Relaxed structures from a DFT study of K on Al's site in AlN (P63mc)

They can include metastable forms and reference structures, such as a clean host or a free molecule. Learned potentials proposed many of the starting structures, and made any amorphous part.

A periodic cell (Al149KN150), relaxed in DD-r2SCAN (23.6% exact exchange):
300
Lattice="15.468 0 0 -7.734 13.3956 0 0 0 14.8518" pbc="T T T"
Al 0 1.784 -0.001
Al 3.093 1.786 0
Al 6.185 1.784 -0.001
Al 9.28 1.779 0.002
Al 12.374 1.779 0.002
Al -1.539 4.455 0.001
Al 1.548 4.463 0
Al 4.638 4.463 0
Al 7.724 4.455 0.001
Al 0.01 7.147 0.001
Al 3.093 7.145 -0.001
Al 6.175 7.147 0.001
Al -4.641 9.837 0.002
Al -1.537 9.831 0.002
Al 1.549 9.826 0
Al 4.637 9.826 0
Al 7.723 9.831 0.002
Al -6.189 12.506 0
Al -3.094 12.506 0
Al 0.002 12.505 0
Al 3.093 12.504 0
Al 6.184 12.505 0
N 0.001 1.784 1.89
N 3.093 1.786 1.891
N 6.185 1.784 1.89
N 9.281 1.778 1.886
N 12.373 1.778 1.886
N -1.536 4.456 1.88
N 1.548 4.464 1.89
N 4.638 4.464 1.89
N 7.722 4.456 1.88
N 10.827 4.47 1.881
N -3.095 7.144 1.895
N 3.093 7.147 1.888
N 9.281 7.144 1.895
N 0.014 7.152 1.885
N 6.172 7.152 1.885
N -4.641 9.84 1.882
N -1.534 9.833 1.886
N 1.55 9.827 1.89
N 4.636 9.827 1.89
N 7.719 9.833 1.886
N -6.188 12.506 1.89
N -3.094 12.506 1.89
N 0.003 12.505 1.888
N 3.093 12.504 1.891
N 6.183 12.505 1.888
Al -1.529 6.242 2.434
Al 7.715 6.242 2.434
Al -3.09 8.949 2.434
Al 9.276 8.949 2.434
Al 1.546 0.895 2.475
Al 4.64 0.895 2.475
Al 7.735 0.895 2.474
Al 10.827 0.895 2.479
Al 13.919 0.895 2.474
Al 0.003 3.568 2.476
Al 3.093 3.571 2.475
Al 6.183 3.568 2.476
Al 9.276 3.568 2.454
Al 12.378 3.568 2.454
Al 1.552 6.249 2.471
Al 4.634 6.249 2.471
Al 10.827 6.244 2.473
Al 0.006 8.934 2.472
Al 3.093 8.932 2.474
Al 6.18 8.934 2.472
Al -4.641 11.619 2.475
Al -1.543 11.618 2.47
Al 1.548 11.613 2.475
Al 4.638 11.613 2.475
Al 7.729 11.618 2.47
N 9.26 3.566 4.329
N 12.394 3.566 4.329
N -1.514 6.239 4.317
N 7.7 6.239 4.317
N -3.088 8.966 4.319
N 9.273 8.966 4.319
N 1.547 0.894 4.366
N 4.638 0.894 4.366
N 7.73 0.894 4.361
N 10.827 0.898 4.369
N 13.923 0.894 4.361
N 0.006 3.569 4.367
N 3.093 3.57 4.366
N 6.18 3.569 4.367
N 1.555 6.247 4.36
N 4.631 6.247 4.36
N 10.827 6.266 4.416
N 0.003 8.932 4.365
N 3.093 8.931 4.365
N 6.183 8.932 4.365
N -4.641 11.617 4.369
N -1.544 11.622 4.359
N 1.547 11.612 4.365
N 4.639 11.612 4.365
N 7.73 11.622 4.359
Al -3.04 7.172 4.811
Al 9.225 7.172 4.811
Al -0.002 1.784 4.949
Al 3.093 1.786 4.948
Al 6.187 1.784 4.949
Al -1.549 4.461 4.935
Al 1.548 4.463 4.949
Al 4.638 4.463 4.949
Al 7.735 4.461 4.935
Al 0.015 7.142 4.935
Al 3.093 7.145 4.946
Al 6.171 7.142 4.935
Al -4.641 9.827 4.921
Al -1.537 9.841 4.932
Al 1.55 9.829 4.949
Al 4.636 9.829 4.949
Al 7.723 9.841 4.932
Al -6.191 12.507 4.946
Al -3.091 12.507 4.946
Al 0.004 12.51 4.948
Al 6.182 12.51 4.948
Al 9.277 1.791 4.956
Al 12.377 1.791 4.956
Al 10.827 4.408 4.956
Al 3.093 12.509 4.952
N 10.827 4.172 6.747
N -2.679 7.377 6.672
N 8.865 7.377 6.672
N 9.248 1.736 6.843
N 12.406 1.736 6.843
N 0.006 1.779 6.842
N 3.093 1.783 6.84
N 6.179 1.779 6.842
N -1.547 4.463 6.837
N 1.548 4.461 6.843
N 4.638 4.461 6.843
N 7.733 4.463 6.837
N 3.093 7.148 6.837
N 0.052 7.15 6.831
N 6.133 7.15 6.831
N -4.641 9.804 6.834
N 1.554 9.829 6.84
N 4.632 9.829 6.84
N -1.509 9.871 6.828
N 7.695 9.871 6.828
N -6.187 12.5 6.842
N -3.095 12.5 6.842
N 0.002 12.502 6.839
N 3.093 12.498 6.841
N 6.184 12.502 6.839
Al 1.55 0.893 7.426
Al 4.636 0.893 7.426
Al 7.723 0.88 7.432
Al 10.827 0.895 7.418
Al 13.931 0.88 7.432
Al 9.293 3.526 7.423
Al 12.361 3.526 7.423
Al 0 3.561 7.425
Al 3.093 3.565 7.426
Al 6.186 3.561 7.425
Al 1.572 6.244 7.428
Al 4.613 6.244 7.428
K 10.827 6.443 7.398
Al 0.017 8.937 7.423
Al 3.093 8.933 7.424
Al 6.169 8.937 7.423
Al -4.641 11.619 7.424
Al -1.533 11.638 7.429
Al 1.549 11.614 7.424
Al 4.637 11.614 7.424
Al 7.718 11.638 7.429
Al -1.43 6.215 7.454
Al 7.616 6.215 7.454
Al -3.04 9.048 7.453
Al 9.226 9.048 7.453
N 1.549 0.889 9.317
N 4.637 0.889 9.317
N 7.726 0.886 9.323
N 10.827 0.89 9.316
N 13.928 0.886 9.323
N -0.003 3.571 9.318
N 3.093 3.568 9.316
N 6.188 3.571 9.318
N 9.279 3.565 9.327
N 12.375 3.565 9.327
N 1.548 6.248 9.318
N 4.638 6.248 9.318
N -1.549 6.252 9.324
N 7.734 6.252 9.324
N -3.091 8.922 9.321
N -0.001 8.928 9.316
N 3.093 8.928 9.316
N 6.187 8.928 9.316
N 9.277 8.922 9.321
N -4.641 11.596 9.315
N -1.549 11.607 9.319
N 1.545 11.608 9.316
N 4.641 11.608 9.316
N 7.735 11.607 9.319
N 10.827 6.254 9.795
Al 0 1.783 9.903
Al 3.093 1.783 9.903
Al 6.186 1.783 9.903
Al 9.278 1.781 9.903
Al 12.375 1.781 9.903
Al -1.558 4.457 9.913
Al 1.545 4.461 9.902
Al 4.64 4.461 9.902
Al 7.744 4.457 9.913
Al 0.006 7.144 9.913
Al 3.093 7.144 9.905
Al 6.18 7.144 9.913
Al -4.641 9.812 9.922
Al -1.54 9.825 9.915
Al 1.548 9.824 9.901
Al 4.637 9.824 9.901
Al 7.726 9.825 9.915
Al -6.187 12.5 9.903
Al -3.095 12.5 9.903
Al 0.001 12.501 9.906
Al 3.093 12.503 9.899
Al 6.185 12.501 9.906
Al 10.827 4.443 9.97
Al -3.075 7.146 10.007
Al 9.261 7.146 10.007
N 0.003 1.783 11.792
N 3.093 1.784 11.792
N 6.183 1.783 11.792
N 9.273 1.772 11.796
N 12.381 1.772 11.796
N -1.546 4.465 11.806
N 1.548 4.463 11.791
N 4.637 4.463 11.791
N 7.732 4.465 11.806
N 0.012 7.143 11.799
N 3.093 7.144 11.792
N 6.174 7.143 11.799
N -4.641 9.818 11.808
N -1.542 9.832 11.8
N 1.547 9.823 11.791
N 4.638 9.823 11.791
N 7.728 9.832 11.8
N -6.187 12.501 11.792
N -3.095 12.501 11.792
N -0.001 12.499 11.794
N 3.093 12.498 11.79
N 6.186 12.499 11.794
N 10.827 4.393 11.864
N -3.03 7.179 11.879
N 9.216 7.179 11.879
Al 10.827 6.244 12.253
Al 1.547 0.892 12.377
Al 4.639 0.892 12.377
Al 7.73 0.888 12.377
Al 10.827 0.89 12.375
Al 13.923 0.888 12.377
Al 0.003 3.568 12.377
Al 3.093 3.569 12.377
Al 6.183 3.568 12.377
Al 9.272 3.551 12.401
Al 12.381 3.551 12.401
Al -1.524 6.247 12.414
Al 1.553 6.247 12.379
Al 4.633 6.247 12.379
Al 7.71 6.247 12.414
Al -3.082 8.946 12.416
Al 0.003 8.931 12.38
Al 3.093 8.93 12.376
Al 6.182 8.931 12.38
Al 9.268 8.946 12.416
Al -4.641 11.612 12.379
Al -1.545 11.615 12.38
Al 1.548 11.609 12.376
Al 4.638 11.609 12.376
Al 7.731 11.615 12.38
N 10.827 6.252 14.23
N 1.548 0.893 14.267
N 4.638 0.893 14.267
N 7.73 0.891 14.267
N 10.827 0.89 14.264
N 13.924 0.891 14.267
N 0.008 3.567 14.265
N 3.093 3.57 14.267
N 6.178 3.567 14.265
N 9.269 3.562 14.285
N 12.385 3.562 14.285
N -1.533 6.246 14.296
N 1.551 6.249 14.267
N 4.635 6.249 14.267
N 7.718 6.246 14.296
N -3.091 8.945 14.297
N 0.004 8.932 14.267
N 3.093 8.93 14.267
N 6.182 8.932 14.267
N 9.277 8.945 14.297
N -4.641 11.618 14.266
N -1.547 11.614 14.268
N 1.547 11.61 14.267
N 4.639 11.61 14.267
N 7.732 11.614 14.268
Al 10.827 4.474 14.824
Al -3.104 7.136 14.83
Al 9.29 7.136 14.83

A periodic cell (Al149KN150, charge -1, net moment 1 μB), relaxed in DD-r2SCAN (23.6% exact exchange):
300
Lattice="15.468 0 0 -7.734 13.3956 0 0 0 14.8518" pbc="T T T"
Al 0.001 1.786 0
Al 3.093 1.786 0.001
Al 6.186 1.784 0
Al 9.281 1.778 0.003
Al 12.375 1.779 0.001
Al -1.537 4.459 -0.001
Al 1.547 4.464 0
Al 4.638 4.463 0
Al 7.725 4.455 0.002
Al 0.006 7.147 0.001
Al 3.09 7.145 0
Al 6.176 7.148 0.002
Al -4.637 9.836 0.002
Al -1.54 9.827 0.003
Al 1.545 9.824 0.001
Al 4.636 9.826 0.001
Al 7.725 9.831 0.002
Al -6.187 12.505 0
Al -3.093 12.504 0
Al 0 12.502 0.001
Al 3.092 12.503 0.001
Al 6.185 12.505 0
N 0.001 1.785 1.889
N 3.093 1.786 1.891
N 6.185 1.784 1.89
N 9.28 1.776 1.885
N 12.372 1.776 1.884
N -1.536 4.459 1.876
N 1.548 4.465 1.889
N 4.637 4.464 1.89
N 7.721 4.456 1.878
N 10.827 4.47 1.87
N -3.098 7.142 1.87
N 3.089 7.146 1.889
N 9.281 7.144 1.884
N 0.008 7.151 1.884
N 6.17 7.153 1.885
N -4.639 9.839 1.878
N -1.538 9.828 1.885
N 1.545 9.825 1.892
N 4.634 9.827 1.891
N 7.718 9.834 1.885
N -6.188 12.505 1.89
N -3.094 12.505 1.89
N 0 12.502 1.889
N 3.091 12.502 1.892
N 6.183 12.505 1.889
Al 9.279 3.57 2.45
Al 12.379 3.571 2.449
Al -1.544 6.248 2.449
Al 7.718 6.244 2.431
Al -3.093 8.933 2.45
Al 9.279 8.947 2.431
Al 1.545 0.895 2.476
Al 4.64 0.893 2.476
Al 7.734 0.892 2.476
Al 10.827 0.895 2.48
Al 13.919 0.896 2.476
Al -0.001 3.572 2.478
Al 3.091 3.572 2.476
Al 6.183 3.569 2.477
Al 10.834 6.247 2.479
Al 1.542 6.251 2.476
Al 4.631 6.25 2.472
Al -0.002 8.929 2.48
Al 3.088 8.931 2.476
Al 6.179 8.935 2.473
Al -4.64 11.614 2.477
Al -1.546 11.609 2.476
Al 1.545 11.61 2.478
Al 4.637 11.613 2.476
Al 7.73 11.618 2.472
N 9.256 3.561 4.321
N 12.397 3.562 4.32
N -1.527 6.236 4.32
N 7.696 6.241 4.312
N -3.097 8.957 4.321
N 9.271 8.968 4.312
N 1.548 0.894 4.366
N 4.639 0.894 4.366
N 7.729 0.89 4.362
N 10.827 0.896 4.37
N 13.924 0.893 4.362
N 0.006 3.568 4.366
N 3.093 3.57 4.366
N 6.179 3.569 4.368
N 1.548 6.248 4.362
N 4.626 6.248 4.36
N 10.817 6.257 4.4
N -0.003 8.929 4.37
N 3.09 8.931 4.367
N 6.181 8.934 4.364
N -4.642 11.617 4.368
N -1.547 11.615 4.362
N 1.545 11.61 4.367
N 4.638 11.612 4.367
N 7.73 11.623 4.36
Al 9.234 7.171 4.806
Al 3.093 1.786 4.949
Al 6.188 1.783 4.949
Al 10.831 4.413 4.945
Al -1.552 4.468 4.941
Al 4.637 4.464 4.949
Al 7.738 4.463 4.929
Al 3.084 7.144 4.95
Al 6.169 7.143 4.932
Al -3.047 7.168 4.945
Al -4.637 9.82 4.929
Al 7.726 9.84 4.932
Al -6.188 12.506 4.949
Al -3.091 12.503 4.949
Al 6.183 12.511 4.95
Al -0.002 1.788 4.952
Al 9.277 1.791 4.955
Al 12.376 1.795 4.958
Al 1.544 4.466 4.952
Al -0.007 7.137 4.958
Al -1.553 9.824 4.955
Al 1.541 9.823 4.955
Al 4.633 9.828 4.951
Al -0.002 12.504 4.952
Al 3.09 12.507 4.955
N 10.829 4.116 6.721
N -2.791 7.317 6.721
N 8.838 7.4 6.652
N 9.243 1.723 6.842
N 12.412 1.727 6.844
N 0.011 1.781 6.844
N 3.096 1.785 6.841
N 6.181 1.783 6.843
N -1.541 4.461 6.838
N 1.556 4.458 6.844
N 4.641 4.462 6.844
N 7.739 4.468 6.835
N 0.07 7.14 6.844
N 3.095 7.146 6.84
N 6.122 7.153 6.829
N -4.641 9.817 6.835
N 1.551 9.827 6.843
N 4.63 9.829 6.841
N -1.512 9.888 6.842
N 7.694 9.875 6.829
N -6.184 12.504 6.844
N -3.094 12.509 6.843
N -0.001 12.503 6.842
N 3.092 12.496 6.843
N 6.186 12.5 6.84
Al 1.552 0.895 7.427
Al 4.637 0.895 7.427
Al 7.72 0.874 7.433
Al 10.83 0.895 7.416
Al 13.937 0.88 7.431
Al 9.295 3.509 7.413
Al 12.373 3.529 7.412
Al -0.003 3.574 7.423
Al 3.094 3.566 7.427
Al 6.19 3.564 7.423
Al 1.565 6.244 7.431
Al 4.609 6.246 7.428
Al 7.607 6.227 7.443
Al -1.511 6.273 7.412
Al -3.032 8.949 7.413
Al -0.001 8.927 7.416
Al 3.087 8.931 7.424
Al 6.17 8.94 7.421
Al 9.238 9.052 7.443
Al -4.632 11.611 7.423
Al -1.538 11.631 7.433
Al 1.544 11.611 7.424
Al 4.637 11.614 7.424
Al 7.723 11.639 7.428
K 10.67 6.342 7.484
N 1.552 0.891 9.318
N 4.64 0.893 9.319
N 7.728 0.889 9.324
N 10.829 0.892 9.316
N 13.932 0.885 9.323
N 0.003 3.57 9.319
N 3.098 3.569 9.318
N 6.194 3.575 9.317
N 9.285 3.568 9.321
N 12.377 3.566 9.323
N 1.558 6.245 9.323
N 4.642 6.249 9.319
N -1.54 6.252 9.323
N 7.741 6.257 9.316
N -3.088 8.929 9.321
N 0.002 8.929 9.316
N 3.095 8.928 9.317
N 6.189 8.929 9.316
N 9.279 8.921 9.316
N -4.64 11.602 9.317
N -1.547 11.617 9.324
N 1.546 11.61 9.318
N 4.643 11.609 9.317
N 7.737 11.609 9.319
Al 0.003 1.786 9.902
Al 3.095 1.785 9.903
Al 6.188 1.786 9.903
Al 9.28 1.783 9.901
Al 12.38 1.784 9.899
Al -1.553 4.468 9.9
Al 1.548 4.462 9.902
Al 4.643 4.462 9.902
Al 7.75 4.461 9.908
N 10.828 6.251 9.894
Al 0.004 7.14 9.899
Al 3.094 7.144 9.905
Al 6.183 7.145 9.911
Al -4.629 9.811 9.908
Al -1.544 9.825 9.901
Al 1.545 9.823 9.898
Al 4.638 9.824 9.9
Al 7.731 9.826 9.911
Al -6.183 12.501 9.902
Al -3.093 12.502 9.903
Al 0.001 12.502 9.907
Al 3.093 12.504 9.898
Al 6.188 12.501 9.905
Al 10.835 4.43 9.988
Al -3.06 7.155 9.988
Al 9.257 7.158 10.022
N 0.005 1.783 11.793
N 3.095 1.785 11.793
N 6.185 1.785 11.793
N 9.273 1.77 11.794
N 12.384 1.768 11.793
N -1.543 4.463 11.8
N 1.552 4.462 11.793
N 4.64 4.464 11.792
N 7.734 4.467 11.803
N 0.02 7.144 11.793
N 3.097 7.146 11.794
N 6.173 7.143 11.798
N -4.642 9.822 11.803
N -1.537 9.838 11.794
N 1.55 9.824 11.79
N 4.64 9.824 11.791
N 7.728 9.836 11.798
N -6.186 12.503 11.792
N -3.094 12.505 11.793
N 0.002 12.501 11.796
N 3.094 12.499 11.79
N 6.187 12.499 11.794
N 10.829 4.373 11.873
N -3.013 7.189 11.873
N 9.201 7.19 11.887
Al 10.834 6.247 12.187
Al 1.549 0.893 12.377
Al 4.64 0.893 12.378
Al 7.731 0.888 12.377
Al 10.829 0.891 12.373
Al 13.926 0.888 12.376
Al 9.273 3.549 12.405
Al 12.389 3.549 12.402
Al 0.003 3.57 12.374
Al 3.094 3.57 12.377
Al 6.186 3.57 12.376
Al -1.519 6.25 12.402
Al 1.553 6.249 12.376
Al 4.633 6.249 12.379
Al 7.709 6.249 12.417
Al -3.078 8.949 12.405
Al 0.002 8.93 12.373
Al 3.093 8.931 12.376
Al 6.184 8.932 12.378
Al 9.27 8.953 12.417
Al -4.639 11.611 12.376
Al -1.544 11.614 12.377
Al 1.548 11.608 12.376
Al 4.639 11.61 12.376
Al 7.732 11.616 12.379
N 10.827 6.251 14.204
N 1.548 0.893 14.267
N 4.639 0.893 14.268
N 7.73 0.89 14.267
N 10.827 0.889 14.263
N 13.925 0.89 14.266
N 0.009 3.567 14.262
N 3.094 3.57 14.267
N 6.179 3.567 14.264
N 9.266 3.56 14.286
N 12.389 3.56 14.285
N -1.529 6.244 14.285
N 1.551 6.249 14.266
N 4.634 6.249 14.268
N 7.716 6.245 14.296
N -3.091 8.948 14.286
N 0.003 8.932 14.263
N 3.092 8.931 14.267
N 6.182 8.933 14.266
N 9.277 8.949 14.296
N -4.641 11.619 14.264
N -1.546 11.614 14.267
N 1.547 11.609 14.267
N 4.639 11.61 14.267
N 7.732 11.615 14.268
Al 10.829 4.481 14.813
Al -3.107 7.134 14.813
Al 9.298 7.134 14.818

A periodic cell (Al149KN150, charge -2), relaxed in DD-r2SCAN (23.6% exact exchange):
300
Lattice="15.468 0 0 -7.734 13.3956 0 0 0 14.8518" pbc="T T T"
Al 0 1.786 0
Al 3.093 1.786 0.002
Al 6.186 1.786 0
Al 9.28 1.779 0.002
Al 12.374 1.779 0.002
Al -1.537 4.459 -0.001
Al 1.547 4.465 0
Al 4.639 4.465 0
Al 7.723 4.459 -0.001
Al 0.006 7.148 0.002
Al 3.093 7.145 0.001
Al 6.18 7.148 0.002
Al -4.641 9.835 -0.001
Al -1.541 9.828 0.002
Al 1.546 9.823 0.002
Al 4.64 9.823 0.002
Al 7.727 9.828 0.002
Al -6.188 12.503 0
Al -3.094 12.503 0
Al -0.001 12.503 0.001
Al 3.093 12.503 0.002
Al 6.186 12.503 0.001
N 0.001 1.785 1.889
N 3.093 1.786 1.892
N 6.185 1.785 1.889
N 9.281 1.773 1.882
N 12.373 1.773 1.882
N -1.534 4.458 1.872
N 1.548 4.465 1.889
N 4.638 4.465 1.889
N 7.72 4.458 1.872
N 10.827 4.469 1.861
N -3.097 7.143 1.861
N 3.093 7.146 1.889
N 9.283 7.143 1.861
N 0.011 7.152 1.882
N 6.175 7.152 1.882
N -4.641 9.839 1.872
N -1.536 9.83 1.882
N 1.548 9.824 1.892
N 4.638 9.824 1.892
N 7.721 9.83 1.882
N -6.188 12.505 1.889
N -3.094 12.505 1.889
N 0 12.502 1.889
N 3.093 12.501 1.892
N 6.185 12.502 1.889
Al 9.277 3.572 2.444
Al 12.377 3.572 2.444
Al -1.546 6.249 2.444
Al 7.732 6.249 2.444
Al -3.096 8.933 2.444
Al 9.282 8.933 2.444
Al 1.545 0.892 2.478
Al 4.641 0.892 2.478
Al 7.734 0.893 2.478
Al 10.827 0.894 2.482
Al 13.919 0.893 2.478
Al -0.001 3.572 2.479
Al 3.093 3.574 2.478
Al 6.187 3.572 2.479
Al 1.545 6.252 2.478
Al 4.64 6.252 2.478
Al 10.827 6.251 2.483
Al -0.002 8.93 2.482
Al 3.093 8.93 2.479
Al 6.188 8.93 2.482
Al -4.641 11.609 2.479
Al -1.547 11.608 2.478
Al 1.546 11.61 2.479
Al 4.64 11.61 2.479
Al 7.733 11.608 2.478
N 9.252 3.557 4.31
N 12.402 3.557 4.31
N -1.52 6.234 4.31
N 7.706 6.234 4.31
N -3.095 8.963 4.31
N 9.281 8.963 4.31
N 1.547 0.894 4.367
N 4.639 0.894 4.367
N 7.729 0.889 4.362
N 10.827 0.894 4.37
N 13.925 0.889 4.362
N 0.007 3.568 4.367
N 3.093 3.571 4.367
N 6.178 3.568 4.367
N 1.552 6.249 4.362
N 4.634 6.249 4.362
N 10.827 6.251 4.382
N -0.001 8.93 4.37
N 3.093 8.931 4.369
N 6.187 8.93 4.37
N -4.641 11.619 4.367
N -1.547 11.615 4.362
N 1.546 11.61 4.369
N 4.64 11.61 4.369
N 7.732 11.615 4.362
Al 10.827 4.418 4.93
Al -1.556 4.47 4.934
Al 7.741 4.47 4.934
Al -3.053 7.168 4.93
Al 9.239 7.168 4.93
Al -4.641 9.814 4.934
Al -0.002 1.786 4.952
Al 3.093 1.786 4.95
Al 6.188 1.786 4.952
Al 9.278 1.796 4.958
Al 12.376 1.796 4.958
Al 1.545 4.467 4.952
Al 4.64 4.467 4.952
Al -0.008 7.138 4.958
Al 3.093 7.142 4.954
Al 6.194 7.138 4.958
Al -1.557 9.821 4.958
Al 1.544 9.822 4.957
Al 4.642 9.822 4.957
Al 7.742 9.821 4.958
Al -6.189 12.501 4.952
Al -3.093 12.501 4.952
Al -0.003 12.504 4.954
Al 3.093 12.506 4.957
Al 6.189 12.504 4.954
N 10.827 4.061 6.688
N -2.744 7.346 6.689
N 8.93 7.346 6.688
N 9.236 1.715 6.844
N 12.418 1.715 6.844
N 0.009 1.784 6.845
N 3.093 1.786 6.841
N 6.176 1.784 6.845
N -1.546 4.464 6.835
N 1.553 4.457 6.845
N 4.633 4.457 6.845
N 7.732 4.464 6.835
N 0.082 7.142 6.844
N 3.093 7.143 6.843
N 6.103 7.142 6.844
N -4.641 9.825 6.835
N 1.553 9.827 6.845
N 4.633 9.827 6.845
N -1.508 9.897 6.844
N 7.694 9.897 6.844
N -6.185 12.512 6.845
N -3.098 12.512 6.845
N -0.002 12.503 6.843
N 3.093 12.495 6.845
N 6.187 12.503 6.843
Al 1.551 0.896 7.427
Al 4.634 0.896 7.427
Al 7.714 0.875 7.432
Al 10.827 0.896 7.413
Al 13.94 0.875 7.432
Al 9.283 3.514 7.401
Al 12.37 3.514 7.401
Al -0.007 3.576 7.422
Al 3.093 3.566 7.427
Al 6.193 3.576 7.422
Al 1.571 6.244 7.432
Al 4.615 6.244 7.432
Al -1.499 6.283 7.401
Al 7.684 6.283 7.401
Al -0.003 8.929 7.413
Al 3.093 8.928 7.424
Al 6.189 8.929 7.413
Al -3.042 8.957 7.401
Al 9.228 8.957 7.401
Al -4.641 11.602 7.422
Al -1.542 11.635 7.432
Al 1.544 11.611 7.424
Al 4.642 11.611 7.424
Al 7.728 11.635 7.432
K 10.827 6.251 7.561
N 1.549 0.895 9.32
N 4.637 0.895 9.32
N 7.724 0.889 9.325
N 10.827 0.893 9.316
N 13.929 0.889 9.325
N -0.002 3.573 9.319
N 3.093 3.569 9.32
N 6.188 3.573 9.319
N 9.285 3.571 9.317
N 12.369 3.571 9.317
N 1.554 6.245 9.325
N 4.632 6.245 9.325
N -1.548 6.256 9.318
N 7.734 6.256 9.317
N -3.091 8.927 9.318
N 0 8.931 9.316
N 3.093 8.929 9.319
N 6.186 8.931 9.316
N 9.276 8.927 9.318
N -4.641 11.608 9.319
N -1.549 11.619 9.325
N 1.545 11.611 9.319
N 4.641 11.611 9.319
N 7.734 11.619 9.325
Al 0.001 1.789 9.901
Al 3.093 1.786 9.904
Al 6.185 1.789 9.901
Al 9.277 1.787 9.896
Al 12.377 1.787 9.896
Al -1.56 4.472 9.895
Al 1.545 4.463 9.901
Al 4.641 4.463 9.901
Al 7.746 4.472 9.895
Al 0 7.142 9.896
Al 3.093 7.144 9.906
Al 6.185 7.142 9.896
Al -4.641 9.809 9.895
Al -1.549 9.826 9.896
Al 1.544 9.823 9.896
Al 4.641 9.823 9.896
Al 7.735 9.826 9.896
Al -6.185 12.502 9.901
Al -3.097 12.502 9.901
Al -0.001 12.503 9.906
Al 3.093 12.505 9.896
Al 6.187 12.503 9.906
Al 10.827 4.423 10.005
N 10.827 6.251 9.976
Al -3.058 7.165 10.005
Al 9.244 7.165 10.005
N 0.003 1.784 11.793
N 3.093 1.786 11.795
N 6.183 1.784 11.793
N 9.27 1.768 11.792
N 12.384 1.768 11.792
N -1.546 4.464 11.798
N 1.55 4.463 11.793
N 4.636 4.463 11.793
N 7.732 4.465 11.798
N 0.02 7.144 11.792
N 3.093 7.147 11.795
N 6.166 7.144 11.792
N -4.641 9.825 11.798
N -1.537 9.841 11.792
N 1.549 9.825 11.79
N 4.637 9.825 11.79
N 7.723 9.841 11.792
N -6.187 12.507 11.793
N -3.095 12.507 11.793
N 0.001 12.501 11.795
N 3.093 12.499 11.79
N 6.184 12.501 11.795
N 10.827 4.358 11.883
N -3.001 7.198 11.883
N 9.187 7.198 11.883
Al 10.827 6.251 12.144
Al 1.547 0.894 12.378
Al 4.639 0.894 12.378
Al 7.729 0.888 12.375
Al 10.827 0.892 12.37
Al 13.924 0.888 12.375
Al 9.265 3.547 12.406
Al 12.388 3.547 12.406
Al 0 3.572 12.372
Al 3.093 3.571 12.378
Al 6.185 3.572 12.372
Al -1.518 6.251 12.406
Al 1.553 6.251 12.375
Al 4.633 6.251 12.375
Al 7.704 6.251 12.406
Al 0 8.931 12.37
Al 3.093 8.932 12.375
Al 6.185 8.931 12.37
Al -3.08 8.956 12.406
Al 9.266 8.956 12.406
Al -4.641 11.611 12.372
Al -1.545 11.616 12.375
Al 1.547 11.609 12.375
Al 4.638 11.609 12.375
Al 7.731 11.616 12.375
N 10.827 6.251 14.187
N 1.548 0.894 14.268
N 4.638 0.894 14.268
N 7.729 0.889 14.266
N 10.827 0.888 14.261
N 13.925 0.889 14.266
N 0.009 3.567 14.261
N 3.093 3.571 14.268
N 6.177 3.567 14.261
N 9.263 3.558 14.285
N 12.391 3.558 14.285
N -1.527 6.243 14.285
N 1.552 6.25 14.266
N 4.634 6.25 14.266
N 7.712 6.243 14.285
N 0.004 8.933 14.261
N 3.093 8.932 14.267
N 6.182 8.933 14.261
N -3.091 8.952 14.285
N 9.277 8.952 14.285
N -4.641 11.621 14.261
N -1.546 11.615 14.266
N 1.547 11.609 14.267
N 4.639 11.609 14.267
N 7.732 11.615 14.266
Al 10.827 4.486 14.804
Al -3.113 7.134 14.804
Al 9.298 7.134 14.804
